Relaxed point defects in BeAl2SiN4 (I-42m)

Each is one defect in a periodic cell, named by the atoms that it adds and removes. Nearby atoms may have rearranged, and its site needn't be the most stable one. Unless it was free, the lattice is the bulk crystal's, which may come from another functional.

N in place of one Al atom (Al23Be12N49Si12, charge +2), loosely relaxed in r2SCAN:
96
Lattice="-6.3304 -6.3304 -4.2229 6.3304 -6.3304 -4.2229 4.2203 -4.2203 8.4458" pbc="T T T"
N -0.922 -11.388 -7.249
N 0.007 -10.535 -6.335
N 0.852 -11.47 -5.418
N -0.828 -9.616 -5.431
N 3.223 -9.447 -5.204
Si 0.098 -8.465 -4.259
Be 2.171 -10.444 -4.211
Si 4.25 -8.416 -4.21
Be -6.232 -6.381 -4.243
N 1.018 -13.602 -3.293
N 3.176 -11.602 -3.28
N -1.012 -7.494 -3.311
N -1.058 -11.601 -3.235
N 1.072 -9.474 -3.242
N 5.249 -9.47 -3.232
N 3.239 -7.355 -3.229
N -3.183 -5.266 -3.235
N 1.029 -5.246 -3.248
Al -0.002 -6.355 -2.151
Al -4.246 -6.317 -2.161
Al 2.102 -12.609 -2.137
Al -0.003 -10.527 -2.104
Al 4.215 -10.542 -2.111
Al 6.329 -8.452 -2.108
Al -2.124 -8.448 -2.132
Al 2.14 -8.409 -2.104
Al 4.236 -6.289 -2.062
Al -2.097 -4.22 -2.118
Al 2.094 -4.22 -2.113
N 3.152 -13.691 -0.994
N 1.08 -11.554 -0.986
N 5.274 -11.588 -0.95
N -1.101 -9.511 -0.992
N 3.145 -9.505 -0.983
N 1.07 -7.362 -1
N 5.293 -7.352 -0.992
N -3.177 -7.331 -1.018
N -1.082 -5.325 -1.02
N 3.112 -5.304 -0.974
N 1.074 -3.143 -0.993
Si 2.144 -14.663 0.027
Be -0.018 -12.634 -0.002
Be 4.123 -12.587 -0.018
Si 2.1 -10.514 0.001
Si 6.322 -10.547 0.018
Be -0.018 -8.432 -0.004
Be 4.208 -8.436 0.022
Si -2.12 -6.323 -0.026
Si 2.075 -6.341 0.011
Si 6.246 -6.29 -0.02
Be 4.147 -4.322 0.038
Be -0.005 -4.234 -0.006
Si 2.119 -2.14 -0.017
N 1.077 -13.72 1.002
N 7.328 -11.6 1.012
N 3.138 -11.543 0.99
N 1.069 -9.506 0.999
N 5.327 -9.498 1.009
N 3.109 -7.351 1.012
N -1.11 -7.348 0.981
N 1.055 -5.315 1.002
N 3.149 -3.17 0.962
N 1.093 -1.106 0.977
N 5.154 -13.912 1.193
Al 2.144 -12.667 2.07
Al 0.011 -10.569 2.1
Al 4.229 -10.516 2.119
Al 8.442 -10.545 2.122
Al -2.121 -8.436 2.1
Al 2.075 -8.428 2.147
Al 6.359 -8.398 2.113
Al -0.039 -6.334 2.127
Al 4.202 -6.332 2.131
Al 2.094 -4.234 2.115
Al 6.324 -12.672 2.157
N 1.062 -11.673 3.224
N 5.277 -11.605 3.233
N -1.05 -9.498 3.238
N 3.184 -9.457 3.243
N 5.257 -7.4 3.238
N 3.174 -5.249 3.247
N 1.018 -3.199 3.24
N 7.494 -9.416 3.281
N 0.938 -7.421 3.307
Be 2.131 -10.575 4.195
Be 6.358 -10.508 4.239
Si 4.22 -8.429 4.221
Si 4.203 -4.211 4.222
Be 2.098 -2.098 4.196
Si -0.034 -8.526 4.251
Be 2.093 -6.33 4.251
N 3.19 -7.402 5.211
N 5.236 -5.236 5.21
N 3.169 -3.18 5.208
Al 4.219 -6.323 6.334
N 3.163 -5.264 7.487

N in place of one Al atom (Al23Be12N49Si12, charge -2), loosely relaxed in r2SCAN:
96
Lattice="-6.3304 -6.3304 -4.2229 6.3304 -6.3304 -4.2229 4.2203 -4.2203 8.4458" pbc="T T T"
N -0.395 -10.961 -5.561
N 3.183 -9.454 -5.213
N 0.975 -11.483 -5.092
N -0.948 -9.636 -5.051
Si -0.089 -12.563 -4.206
Be 2.117 -10.479 -4.198
Si 0.059 -8.472 -4.176
Si -4.206 -8.438 -4.221
Si 4.222 -8.406 -4.241
N 5.198 -5.396 -3.593
N 3.191 -11.599 -3.252
N 5.261 -9.446 -3.255
N -5.242 -7.391 -3.257
N -3.198 -5.233 -3.263
N 1.074 -9.445 -3.159
N -1.016 -7.427 -3.237
N 3.239 -7.376 -3.219
N 1.035 -5.254 -3.231
Al 2.098 -12.645 -2.15
Al 0.007 -10.525 -2.062
Al 4.236 -10.53 -2.133
Al -2.144 -8.404 -2.102
Al 2.18 -8.39 -2.09
Al 6.329 -8.406 -2.12
Al 0.011 -6.33 -2.11
Al -4.32 -6.203 -2.137
Al 4.432 -6.125 -2.127
Al -2.129 -4.207 -2.124
Al 2.143 -4.232 -2.123
N 3.123 -13.722 -1.062
N 1.1 -11.578 -0.981
N 5.323 -11.545 -1.041
N -1.101 -9.488 -0.972
N 3.16 -9.527 -0.983
N -3.196 -7.283 -1.009
N 1.1 -7.343 -0.979
N 5.314 -7.342 -0.984
N -1.082 -5.293 -1.004
N 3.162 -5.282 -0.977
N 1.107 -3.134 -1.007
Be 0.029 -12.678 -0.004
Be 4.253 -12.733 -0.007
Si 2.146 -10.573 0.003
Si 6.323 -10.552 -0.013
Si -2.117 -10.537 0.014
Be 0.006 -8.425 0
Be 4.238 -8.432 -0.02
Be 8.395 -8.398 -0.005
Si -2.127 -6.302 -0.014
Si 2.141 -6.312 -0.008
Be 0.011 -4.199 -0.013
Be 4.23 -4.266 0.09
N 5.342 -13.676 0.857
N -1.066 -11.587 0.967
N 3.16 -11.614 0.991
N 7.346 -11.571 0.974
N -3.148 -9.509 0.983
N 1.113 -9.538 0.97
N 5.278 -9.528 0.966
N 3.154 -7.351 0.989
N -1.088 -7.337 0.962
N 7.311 -7.317 0.97
N 1.098 -5.292 0.977
N 3.119 -3.127 1.022
N 5.268 -5.293 1.129
Al 2.234 -12.804 2.103
Al 6.28 -12.716 2.061
Al 0.053 -10.588 2.093
Al 4.237 -10.584 2.108
Al 8.42 -10.551 2.109
Al 2.127 -8.452 2.095
Al -2.101 -8.44 2.104
Al 6.298 -8.427 2.067
Al 0.01 -6.327 2.097
Al 2.094 -4.208 2.128
Al 4.195 -6.338 2.171
N 1.097 -11.705 3.208
N 5.249 -11.666 3.243
N -0.97 -9.48 3.159
N 3.208 -9.49 3.222
N 7.335 -9.461 3.155
N 1.062 -7.412 3.184
N 5.241 -7.428 3.246
N 1.017 -3.169 3.235
N 3.174 -5.233 3.258
Be -2.12 -10.525 4.135
Si 8.469 -8.488 4.138
Be 2.119 -10.566 4.211
Be 6.373 -10.552 4.211
Si 4.225 -8.466 4.22
Si -0.032 -8.405 4.201
Be 2.083 -6.329 4.213
N 7.457 -7.456 5.19
N 3.195 -7.436 5.188
Al 4.229 -6.355 6.298
N 3.132 -5.365 7.367

N in place of one Al atom (Al23Be12N49Si12, charge -4), loosely relaxed in r2SCAN:
96
Lattice="-6.3304 -6.3304 -4.2229 6.3304 -6.3304 -4.2229 4.2203 -4.2203 8.4458" pbc="T T T"
N -0.363 -9.216 -5.775
N 3.166 -9.473 -5.218
N 1.094 -11.693 -5.082
N -1.45 -9.525 -4.721
Be 2.024 -10.563 -4.268
Si -0.015 -8.44 -4.301
Si 4.203 -8.434 -4.252
Si 0.035 -12.661 -4.233
Si -4.199 -8.43 -4.217
Be -2.111 -6.325 -4.22
N 5.26 -9.454 -3.265
N 5.235 -5.337 -3.345
N -3.201 -5.234 -3.253
N 3.228 -11.648 -3.219
N 1.019 -9.447 -3.239
N -5.243 -7.395 -3.249
N 3.224 -7.413 -3.225
N -1.013 -7.338 -3.242
N 1.054 -5.214 -3.198
Al -0.021 -10.555 -2.179
Al -2.106 -8.435 -2.182
Al 2.106 -8.428 -2.154
Al 2.116 -12.676 -2.13
Al 4.229 -10.533 -2.141
Al 6.343 -8.424 -2.128
Al -4.286 -6.254 -2.099
Al 0.009 -6.308 -2.117
Al 4.306 -6.285 -2.136
Al -2.143 -4.215 -2.117
Al 2.176 -4.207 -2.097
N 3.147 -13.739 -1.018
N 1.079 -11.572 -1.029
N 5.33 -11.521 -1.05
N -1.097 -9.536 -1.024
N 3.134 -9.504 -1.032
N -3.116 -7.35 -1.018
N 1.061 -7.378 -0.997
N 5.317 -7.373 -0.989
N 3.113 -5.378 -0.985
N -1.08 -5.287 -0.989
N 1.108 -3.132 -0.998
Be 4.213 -16.82 0.023
Si 2.189 -14.796 0.025
Be 0.046 -12.681 0
Be 4.25 -12.699 -0.009
Si 6.324 -10.555 0.004
Si 2.116 -10.547 -0.044
Be -0.013 -8.455 -0.025
Be -4.217 -8.43 -0.007
Be 4.239 -8.443 -0.029
Si 2.096 -6.373 -0.008
Si -2.114 -6.332 -0.013
Be 0.005 -4.213 -0.011
Be 4.141 -4.423 0.097
N 5.419 -13.603 0.734
N 3.128 -11.524 0.93
N 1.075 -9.53 0.946
N 1.134 -13.741 0.992
N 7.348 -11.577 0.984
N 5.288 -9.523 0.979
N -1.079 -7.371 0.972
N 3.14 -7.391 0.972
N 7.367 -7.408 1.009
N 1.081 -5.33 0.982
N 5.29 -5.418 1.051
N 3.026 -3.144 1.074
Al 6.187 -12.734 2.115
Al 0.024 -10.571 2.094
Al 4.235 -10.598 2.121
Al 8.421 -10.561 2.108
Al 2.132 -8.486 2.079
Al 6.333 -8.465 2.114
Al -2.104 -8.449 2.114
Al -0.002 -6.351 2.121
Al 4.207 -6.39 2.141
Al 2.068 -4.241 2.146
Al 2.251 -12.732 2.159
N 1.048 -11.623 3.221
N -0.997 -9.48 3.183
N 3.208 -9.478 3.228
N 7.431 -9.445 3.219
N 1.098 -7.433 3.161
N 3.186 -5.271 3.239
N 1.016 -3.185 3.247
N 5.373 -11.494 3.288
N 5.251 -7.445 3.254
Be 6.397 -10.517 4.203
Si 4.23 -8.467 4.236
Si -0.008 -8.408 4.194
Be 2.078 -6.347 4.22
Si 4.223 -4.229 4.205
N 3.195 -7.434 5.209
N 5.259 -5.262 5.188
N 3.207 -3.208 5.201
Al 4.228 -6.345 6.32
N 3.127 -5.341 7.405

N in place of one Al atom (Al23Be12N49Si12, charge +1, atomic moments summing to 0.7 μB), loosely relaxed in r2SCAN:
96
Lattice="-6.3304 -6.3304 -4.2229 6.3304 -6.3304 -4.2229 4.2203 -4.2203 8.4458" pbc="T T T"
N -0.978 -11.296 -7.301
N -0.133 -10.356 -6.521
N -0.876 -9.535 -5.501
N 3.208 -9.448 -5.202
N 1.134 -11.676 -5.098
Si 0.078 -8.472 -4.288
Si 0.022 -12.646 -4.211
Be 2.127 -10.566 -4.226
Si 4.24 -8.421 -4.208
Be -6.232 -6.367 -4.24
N 1.055 -9.462 -3.254
N -1.022 -7.489 -3.32
N 3.227 -11.636 -3.234
N 5.254 -9.463 -3.23
N -5.231 -7.42 -3.231
N 3.254 -7.344 -3.218
N -3.217 -5.25 -3.217
N 1.02 -5.246 -3.244
Al -0.011 -6.361 -2.154
Al 2.108 -12.629 -2.134
Al 0 -10.532 -2.127
Al 4.224 -10.542 -2.108
Al -2.107 -8.462 -2.135
Al 2.136 -8.408 -2.126
Al 6.335 -8.439 -2.101
Al -4.229 -6.329 -2.084
Al 4.282 -6.256 -2.06
Al -2.114 -4.22 -2.104
Al 2.091 -4.214 -2.116
N 3.144 -13.695 -1
N 1.082 -11.55 -1.001
N 5.288 -11.578 -0.957
N -1.09 -9.527 -0.996
N 3.143 -9.496 -0.996
N -3.123 -7.381 -1.001
N 1.071 -7.361 -1.007
N 5.324 -7.336 -0.981
N -1.084 -5.329 -1.017
N 3.115 -5.3 -0.982
N 1.073 -3.137 -0.988
Si 2.106 -14.658 -0.004
Be -0.026 -12.632 -0.01
Be 4.146 -12.594 -0.02
Si 2.098 -10.507 -0.015
Si 6.325 -10.546 0.017
Be -0.013 -8.439 -0.005
Be 4.219 -8.422 0.007
Si -2.103 -6.345 -0.01
Si 2.079 -6.34 0.001
Be 4.163 -4.331 0.025
Be -0.008 -4.231 -0.004
Si 2.115 -2.125 -0.01
N 1.044 -13.702 0.978
N 7.329 -11.599 1.016
N 3.127 -11.529 0.973
N 1.069 -9.503 0.994
N 5.316 -9.505 1.005
N -1.084 -7.368 0.992
N 3.108 -7.351 1.005
N 7.362 -7.362 1.008
N 1.061 -5.314 0.997
N 5.289 -5.291 0.98
N 3.154 -3.168 0.953
N 5.083 -13.811 1.094
Al 2.099 -12.628 2.047
Al 6.305 -12.681 2.146
Al -0.002 -10.554 2.098
Al 4.216 -10.52 2.113
Al 8.441 -10.549 2.128
Al -2.126 -8.437 2.104
Al 2.073 -8.425 2.144
Al 6.344 -8.428 2.136
Al -0.031 -6.332 2.129
Al 4.21 -6.329 2.116
Al 2.099 -4.231 2.11
N 1.04 -11.649 3.224
N 5.273 -11.599 3.228
N -1.055 -9.49 3.24
N 3.175 -9.455 3.245
N 5.239 -7.407 3.238
N 3.176 -5.252 3.241
N 1.024 -3.201 3.24
N 7.466 -9.44 3.284
N 0.945 -7.421 3.306
Be 2.109 -10.565 4.2
Be 6.358 -10.518 4.242
Si 4.21 -8.428 4.228
Si 4.209 -4.218 4.219
Be 2.112 -2.114 4.227
Si -0.059 -8.501 4.259
Be 2.09 -6.33 4.253
N 3.182 -7.405 5.221
N 5.236 -5.24 5.21
N 3.18 -3.198 5.215
Al 4.216 -6.322 6.339
N 3.163 -5.265 7.493

N in place of one Al atom (Al23Be12N49Si12, charge -1, atomic moments summing to 0.7 μB), loosely relaxed in r2SCAN:
96
Lattice="-6.3304 -6.3304 -4.2229 6.3304 -6.3304 -4.2229 4.2203 -4.2203 8.4458" pbc="T T T"
N -0.412 -10.934 -5.569
N 3.185 -9.451 -5.219
N 0.912 -11.477 -5.135
N -0.928 -9.624 -5.119
Be 2.087 -14.746 -4.239
Be 2.119 -10.467 -4.204
Si 0.083 -8.455 -4.187
Si -4.21 -8.437 -4.232
Si 4.221 -8.409 -4.239
N 5.231 -5.352 -3.467
N 3.178 -11.605 -3.262
N 5.254 -9.449 -3.257
N -5.246 -7.396 -3.258
N -1.015 -7.442 -3.254
N -3.204 -5.23 -3.258
N 1.011 -13.661 -3.245
N 1.07 -9.455 -3.175
N 3.232 -7.379 -3.215
N 1.035 -5.255 -3.235
Al -4.315 -6.22 -2.152
Al 2.113 -12.648 -2.129
Al 0.006 -10.534 -2.069
Al 4.231 -10.534 -2.134
Al -2.14 -8.41 -2.107
Al 2.168 -8.403 -2.087
Al 6.329 -8.42 -2.127
Al 0.007 -6.334 -2.118
Al 4.358 -6.193 -2.113
Al -2.125 -4.207 -2.128
Al 2.129 -4.227 -2.122
N 3.136 -13.732 -1.04
N 1.098 -11.58 -0.98
N 5.319 -11.546 -1.036
N -1.097 -9.492 -0.982
N 3.16 -9.527 -0.982
N 5.313 -7.352 -0.983
N -3.2 -7.284 -1.017
N 1.094 -7.347 -0.984
N -1.086 -5.298 -1.012
N 3.149 -5.287 -0.978
N 1.098 -3.132 -1.005
Si 2.148 -14.799 -0.053
Be 0.022 -12.672 -0.001
Be 4.266 -12.717 0
Si 2.141 -10.567 0.004
Si -2.112 -10.541 0.003
Si 6.33 -10.549 -0.019
Be 0.006 -8.426 -0.003
Be 4.235 -8.441 -0.009
Si -2.126 -6.306 -0.02
Si 2.127 -6.319 -0.004
Si 6.258 -6.312 0.048
Be 0.005 -4.206 -0.016
Be 4.194 -4.268 0.078
N 5.338 -13.677 0.874
N 1.124 -13.781 0.976
N -1.068 -11.583 0.97
N 3.161 -11.603 0.994
N 7.354 -11.568 0.968
N -3.14 -9.51 0.975
N 1.108 -9.535 0.973
N 5.298 -9.525 0.975
N 3.151 -7.354 0.983
N -1.093 -7.338 0.962
N 1.092 -5.291 0.976
N 3.129 -3.131 1.001
N 5.277 -5.302 1.083
Al 2.205 -12.767 2.089
Al 6.292 -12.705 2.053
Al 0.042 -10.577 2.097
Al 4.238 -10.569 2.108
Al 8.43 -10.551 2.093
Al -2.097 -8.441 2.1
Al 2.123 -8.448 2.097
Al 6.32 -8.438 2.092
Al 0.006 -6.326 2.096
Al 2.101 -4.215 2.119
Al 4.2 -6.344 2.158
N 1.092 -11.694 3.21
N 5.262 -11.653 3.234
N -0.985 -9.479 3.179
N 3.205 -9.482 3.226
N 7.385 -9.465 3.187
N 1.057 -7.41 3.187
N 5.251 -7.426 3.243
N 3.184 -5.237 3.246
N 1.026 -3.171 3.225
Be 2.117 -10.558 4.207
Be -2.107 -10.521 4.162
Be 6.37 -10.549 4.218
Si 4.225 -8.457 4.221
Si -0.032 -8.396 4.206
Be 2.089 -6.33 4.207
N 3.196 -7.426 5.194
Al 4.224 -6.34 6.308
N 3.134 -5.33 7.398

N in place of one Al atom (Al23Be12N49Si12, charge -3, atomic moments summing to 0.7 μB), loosely relaxed in r2SCAN:
96
Lattice="-6.3304 -6.3304 -4.2229 6.3304 -6.3304 -4.2229 4.2203 -4.2203 8.4458" pbc="T T T"
N -0.493 -9.212 -5.73
N 3.186 -9.466 -5.222
N 1.092 -11.674 -5.089
N -1.374 -9.597 -4.719
Be 2.059 -10.579 -4.266
Si 0.055 -8.432 -4.269
Si 0.033 -12.649 -4.237
Si -4.217 -8.438 -4.217
Si 4.215 -8.431 -4.248
Be -2.107 -6.33 -4.223
N 5.262 -9.454 -3.259
N -1.005 -7.378 -3.258
N 5.231 -5.328 -3.334
N -3.195 -5.244 -3.254
N 3.233 -11.647 -3.223
N 1.046 -9.458 -3.244
N -5.239 -7.399 -3.247
N 3.218 -7.41 -3.232
N 1.044 -5.232 -3.216
Al -0.015 -10.556 -2.175
Al -2.109 -8.439 -2.162
Al 2.123 -12.674 -2.13
Al 4.235 -10.537 -2.136
Al 2.123 -8.429 -2.145
Al 6.34 -8.419 -2.125
Al -4.285 -6.254 -2.096
Al 0.005 -6.322 -2.122
Al 4.297 -6.284 -2.135
Al -2.134 -4.22 -2.12
Al 2.15 -4.221 -2.108
N 3.151 -13.74 -1.011
N 1.085 -11.57 -1.025
N 5.329 -11.533 -1.035
N -1.09 -9.537 -1.023
N 3.141 -9.506 -1.024
N -3.118 -7.351 -1.018
N 1.061 -7.384 -1
N 5.314 -7.364 -0.989
N 3.1 -5.369 -0.987
N -1.078 -5.297 -0.997
N 1.1 -3.138 -1.001
Be 4.207 -16.819 0.026
Si 2.184 -14.808 0.013
Be 0.026 -12.678 -0.014
Be 4.263 -12.703 0
Si 6.332 -10.55 -0.003
Si 2.117 -10.539 -0.041
Be -0.012 -8.457 -0.022
Be -4.214 -8.426 -0.008
Be 4.24 -8.435 -0.028
Si 2.089 -6.374 -0.007
Si -2.109 -6.336 -0.013
Be 0.002 -4.217 -0.011
Be 4.054 -4.388 0.125
N 5.396 -13.623 0.816
N 3.137 -11.52 0.938
N 1.11 -13.758 0.976
N 7.366 -11.564 0.978
N -3.117 -9.532 0.977
N 1.076 -9.533 0.957
N 5.299 -9.517 0.972
N -1.075 -7.371 0.972
N 3.133 -7.387 0.976
N 7.368 -7.395 1.005
N 5.281 -5.396 1.04
N 1.078 -5.327 0.982
N 3.045 -3.154 1.055
Al 2.184 -12.698 2.057
Al 6.269 -12.697 2.091
Al 0.018 -10.569 2.103
Al 4.244 -10.565 2.105
Al 8.437 -10.552 2.107
Al 2.119 -8.475 2.091
Al 6.339 -8.456 2.108
Al -2.098 -8.447 2.115
Al 4.207 -6.383 2.134
Al -0.002 -6.348 2.118
Al 2.067 -4.241 2.146
N 1.056 -11.661 3.214
N -0.996 -9.476 3.199
N 3.204 -9.48 3.226
N 7.425 -9.451 3.212
N 1.077 -7.429 3.181
N 5.25 -7.442 3.246
N 3.188 -5.266 3.236
N 1.02 -3.18 3.241
N 5.351 -11.522 3.267
Be 6.388 -10.52 4.202
Si 4.227 -8.464 4.228
Si -0.018 -8.406 4.22
Be 2.091 -6.344 4.214
Si 4.226 -4.228 4.206
N 3.197 -7.432 5.204
N 5.26 -5.261 5.191
Al 4.225 -6.343 6.318
N 3.136 -5.332 7.412

N in place of one Si atom (Al24Be12N49Si11, charge +1), loosely relaxed in r2SCAN:
96
Lattice="-6.3304 -6.3304 -4.2229 6.3304 -6.3304 -4.2229 4.2203 -4.2203 8.4458" pbc="T T T"
Al -0.047 -10.577 -6.298
N -1.038 -9.463 -5.196
N 3.181 -9.472 -5.179
N 0.888 -11.766 -5.093
Be 2.114 -10.544 -4.152
Si -0.001 -8.431 -4.214
Si 4.221 -8.428 -4.199
Be -2.124 -6.339 -4.207
N 3.198 -11.626 -3.236
N 1.037 -9.461 -3.233
N 5.247 -9.43 -3.182
N -1.03 -7.41 -3.228
N 3.221 -7.394 -3.191
N -3.239 -5.252 -3.18
N 1.024 -5.246 -3.232
N 5.23 -5.235 -3.243
Al 2.084 -12.627 -2.145
Al 0.037 -10.58 -2.145
Al 4.226 -10.548 -2.094
Al -2.105 -8.452 -2.121
Al 2.115 -8.427 -2.097
Al 6.364 -8.415 -2.069
Al -4.251 -6.369 -2.069
Al -0.005 -6.324 -2.105
Al 4.242 -6.287 -2.075
Al -2.123 -4.22 -2.092
Al 2.099 -4.216 -2.111
N 3.099 -13.743 -1.032
N 1.09 -11.573 -0.987
N 5.296 -11.594 -0.978
N -1.08 -9.566 -1.035
N 3.149 -9.509 -0.975
N -3.134 -7.372 -0.981
N 1.076 -7.356 -0.985
N -1.085 -5.297 -0.975
N 3.13 -5.294 -0.973
N 1.073 -3.138 -0.981
N 5.438 -7.215 -0.875
Be 4.204 -4.207 -0.06
Be 4.199 -12.66 0.004
Si 6.326 -10.569 0.004
Si 2.111 -10.547 0.008
Be 0.006 -8.45 -0.008
Si -2.104 -6.334 0.003
Si 2.097 -6.333 0.005
N 6.328 -6.33 0.004
Be 0.004 -4.216 0.016
Si 2.106 -2.114 0
Be 4.204 -8.453 0.071
N 7.222 -7.226 0.878
N 5.446 -5.448 0.878
N 5.282 -13.777 1.035
N 3.135 -11.58 0.992
N 7.352 -11.594 0.987
N 1.075 -9.527 0.989
N 5.292 -9.53 0.982
N -1.085 -7.371 0.981
N 3.127 -7.37 0.987
N 1.073 -5.313 0.997
N 3.144 -3.154 0.981
N 1.082 -1.089 0.996
Al 2.1 -12.654 2.113
Al 6.325 -12.67 2.126
Al -0.013 -10.551 2.114
Al 4.213 -10.555 2.124
Al 8.432 -10.553 2.099
Al -2.122 -8.448 2.098
Al 2.092 -8.449 2.125
Al 6.29 -8.415 2.077
Al 4.245 -6.372 2.077
Al -0.009 -6.348 2.118
Al 2.112 -4.236 2.103
N 1.019 -11.631 3.241
N 5.25 -11.63 3.246
N -1.046 -9.471 3.239
N 3.18 -9.472 3.246
N 7.403 -9.435 3.19
N 5.24 -7.418 3.237
N 3.221 -5.265 3.19
N 1.032 -3.207 3.242
N 1.008 -7.431 3.253
Be 6.32 -10.529 4.226
Be 10.539 -10.549 4.22
Si -0.025 -8.456 4.245
Si 4.209 -8.443 4.229
Si 8.422 -8.429 4.206
Be 2.103 -6.357 4.222
Be 6.324 -6.329 4.229
Si 4.222 -4.236 4.201
Be 2.117 -2.126 4.157
N 3.18 -7.42 5.218
N 7.406 -7.41 5.213
N 5.236 -5.249 5.212
N 3.18 -3.195 5.186
Al 4.208 -6.331 6.338
N 3.122 -5.301 7.459

N in place of one Si atom (Al24Be12N49Si11, charge +3), loosely relaxed in r2SCAN:
96
Lattice="-6.3304 -6.3304 -4.2229 6.3304 -6.3304 -4.2229 4.2203 -4.2203 8.4458" pbc="T T T"
N -1.081 -11.555 -7.458
Al -0.029 -10.483 -6.381
N 1.383 -11.279 -5.48
N -1.05 -9.49 -5.19
N 3.264 -9.385 -5.203
Be 2.185 -10.479 -4.235
Si -0.004 -8.45 -4.209
Si 4.266 -8.381 -4.168
Be -2.092 -6.379 -4.235
Be 2.099 -6.324 -4.191
N 3.177 -11.633 -3.246
N 1.036 -9.487 -3.241
N 5.258 -9.41 -3.151
N -5.246 -7.398 -3.222
N -1.036 -7.424 -3.231
N 3.242 -7.387 -3.151
N 1.013 -5.261 -3.223
N -3.18 -5.196 -3.236
Al 2.064 -12.623 -2.133
Al 0.045 -10.599 -2.127
Al 4.212 -10.549 -2.103
Al -2.105 -8.469 -2.124
Al 2.107 -8.438 -2.094
Al 6.406 -8.421 -2.057
Al -4.163 -6.365 -2.148
Al -0.017 -6.337 -2.098
Al 4.235 -6.239 -2.059
Al -2.09 -4.195 -2.087
Al 2.076 -4.22 -2.106
N 3.083 -13.745 -1.041
N 1.063 -11.605 -0.973
N 5.29 -11.589 -0.991
N -1.084 -9.583 -1.044
N 3.109 -9.551 -0.965
N -3.151 -7.388 -0.982
N 1.068 -7.37 -0.985
N -1.097 -5.3 -0.972
N 3.115 -5.292 -0.958
N 1.062 -3.137 -0.972
N 5.589 -7.068 -0.859
Be 4.118 -4.163 -0.097
Be 4.228 -16.852 0
Be 4.173 -12.632 -0.027
Si 2.069 -10.583 0.021
Si 6.321 -10.577 -0.002
Be -0.005 -8.458 -0.009
Si -2.114 -6.34 0.001
Si 2.08 -6.347 -0.001
Be 0.004 -4.219 0.019
Si 2.095 -2.116 0.002
Be 3.997 -8.665 0.184
N 6.078 -6.581 0.281
N 7.125 -7.232 0.907
N 5.439 -5.539 0.909
N 5.314 -13.691 0.961
N 3.117 -11.598 0.996
N 7.36 -11.573 0.983
N 1.058 -9.539 0.993
N 5.261 -9.534 0.977
N -1.094 -7.377 0.974
N 3.133 -7.401 0.973
N 1.071 -5.32 0.99
N 3.132 -3.159 0.979
Al 2.078 -12.667 2.117
Al 6.346 -12.638 2.124
Al -0.024 -10.555 2.122
Al 4.196 -10.595 2.141
Al 8.446 -10.552 2.105
Al 2.069 -8.469 2.13
Al -2.125 -8.446 2.096
Al 4.176 -6.41 2.149
Al -0.019 -6.344 2.099
Al 2.104 -4.248 2.096
Al 6.258 -8.49 2.152
N -1.042 -9.456 3.243
N 3.174 -9.482 3.247
N 7.404 -9.466 3.217
N 1.025 -7.402 3.228
N 3.203 -5.262 3.205
N 1.014 -11.633 3.251
N 5.25 -11.648 3.257
N 5.228 -7.437 3.253
N 1.038 -3.214 3.253
Be 2.177 -2.214 4.116
Si 4.199 -8.459 4.249
Si -0.012 -8.421 4.201
Si 8.416 -8.43 4.21
Be 2.101 -6.342 4.225
Be 6.311 -6.344 4.244
Si 4.228 -4.244 4.208
N 3.187 -7.403 5.211
N 7.394 -7.427 5.219
N 5.237 -5.256 5.215
N 3.184 -3.197 5.181
Al 4.211 -6.325 6.344
N 3.152 -5.273 7.475
